Relaxed point defects in BiCoGeO5 (Pbam)

Each is one defect in a periodic cell, named by the atoms that it adds and removes. Nearby atoms may have rearranged, and its site needn't be the most stable one. Unless it was free, the lattice is the bulk crystal's, which may come from another functional.

One O vacancy (Bi16Co16Ge16O79, net moment 2 μB), relaxed in r2SCAN+U:
127
Lattice="0 0 11.5445 -7.4319 8.3391 5.7723 0 -16.6782 -11.5445" pbc="T T T"
Ge -1.076 -15.283 -8.667
O -0.839 -14.324 -7.219
Bi -4.825 -11.035 -5.852
O -1.146 -12.082 -5.777
Bi -1.15 -9.77 -5.798
O -4.94 -8.813 -5.594
O -0.796 -14.264 -4.297
Co -0.006 -12.511 -4.31
O -2.872 -10.093 -4.268
Co -3.691 -8.341 -4.258
O -4.517 -6.579 -4.262
O -3.717 -12.505 -4.066
Ge -0.885 -15.48 -2.906
O -1.149 -11.881 -2.891
Ge -2.823 -11.282 -2.877
O -2.552 -7.689 -2.857
Ge -0.869 -7.138 -2.882
Ge -4.586 -5.368 -2.877
O -6.291 -4.849 -2.886
O -4.776 -9.01 -2.833
O -3.762 -12.422 -1.733
O -0.001 -8.341 -1.702
O -3.692 -4.186 -1.719
O -0.829 -14.273 -1.506
Co -0.016 -12.515 -1.474
O -2.823 -10.072 -1.477
O -4.531 -6.59 -1.48
O -0.826 -5.911 -1.495
Co -7.423 -4.199 -1.463
O -6.624 -2.442 -1.506
Co -3.663 -8.337 -1.432
O -1.156 -12.083 0
Bi -1.118 -9.783 0.01
O -4.824 -8.8 0.012
O -2.544 -7.869 0.031
Bi -6.24 -6.908 0.006
Bi -2.548 -5.582 0.004
O -6.284 -4.662 0.006
O -1.136 -3.69 -0.008
Bi -4.879 -2.691 0.006
Bi -1.194 -1.412 -0.016
Bi -4.813 -11.094 0.079
O -4.87 -0.452 0.059
O -0.87 -14.29 1.451
Co -0.002 -12.538 1.455
O -2.828 -10.096 1.521
Co -3.701 -8.335 1.485
O -4.665 -6.601 1.506
O -0.785 -5.884 1.485
O -6.584 -2.425 1.496
O -2.912 -1.76 1.513
Co -3.74 0.003 1.515
O -4.561 1.754 1.505
O 0 -8.339 1.706
O -3.727 -4.188 1.714
O -7.427 0.003 1.73
O -2.579 -7.553 2.836
O 0 0 2.819
O -1.123 -11.983 2.876
Ge -2.785 -11.356 2.883
O -4.855 -9.048 2.862
Ge -0.878 -7.122 2.864
Ge -4.656 -5.338 2.889
O -6.327 -4.759 2.871
O -1.14 -3.493 2.887
Ge -2.845 -2.972 2.897
Ge -6.561 -1.201 2.89
O -4.878 -0.65 2.916
O -2.656 0.67 2.94
Ge -4.61 2.945 2.895
O -6.284 3.543 2.881
O -3.675 4.091 4.042
O -3.739 -4.156 4.054
O -2.784 -10.198 4.264
Co -3.733 -8.356 4.313
O -4.73 -6.532 4.266
O -0.807 -5.903 4.268
Co -0.009 -4.141 4.31
O -6.605 -2.429 4.277
O -2.901 -1.75 4.294
Co -3.769 -0.002 4.34
O -4.608 1.735 4.294
Co -7.417 4.177 4.299
O -6.605 5.934 4.268
O -2.558 -7.896 5.83
Bi -6.241 -6.928 5.754
Bi -2.552 -5.65 5.78
O -6.296 -4.65 5.764
O -1.151 -3.678 5.781
Bi -4.883 -2.758 5.777
Bi -1.192 -1.43 5.781
O -4.889 -0.471 5.801
O -2.606 0.461 5.783
Bi -6.313 1.444 5.783
Bi -2.618 2.757 5.849
O -6.275 3.744 5.772
Co -7.429 4.198 7.227
O -6.562 5.952 7.224
O -0.847 -5.914 7.267
O -6.647 -2.456 7.256
O -2.767 -1.737 7.28
Co -3.731 -0.006 7.255
O -4.605 1.755 7.293
O -3.704 -4.151 7.486
O -0.002 0.001 7.475
O -1.107 -3.578 8.646
Ge -6.552 -1.219 8.635
O -4.852 -0.789 8.606
O -2.58 0.704 8.631
O -6.307 3.642 8.647
Ge -2.779 -2.999 8.664
Ge -4.645 3.018 8.652
Ge -6.356 6.946 8.651
O -7.429 -0.001 9.813
O -0.003 0 9.819
O -2.714 -1.807 10.046
O -4.635 1.862 10.035
Co -3.699 0.025 10.086
O -6.592 5.988 10.1
Bi -6.279 1.429 11.52
Bi -2.608 2.698 11.465
O -6.289 3.742 11.54
O -2.488 0.479 11.728
Co -7.429 4.172 13.008
O -6.639 5.927 13.021
O -3.711 4.164 13.253
Ge -6.552 7.143 14.412
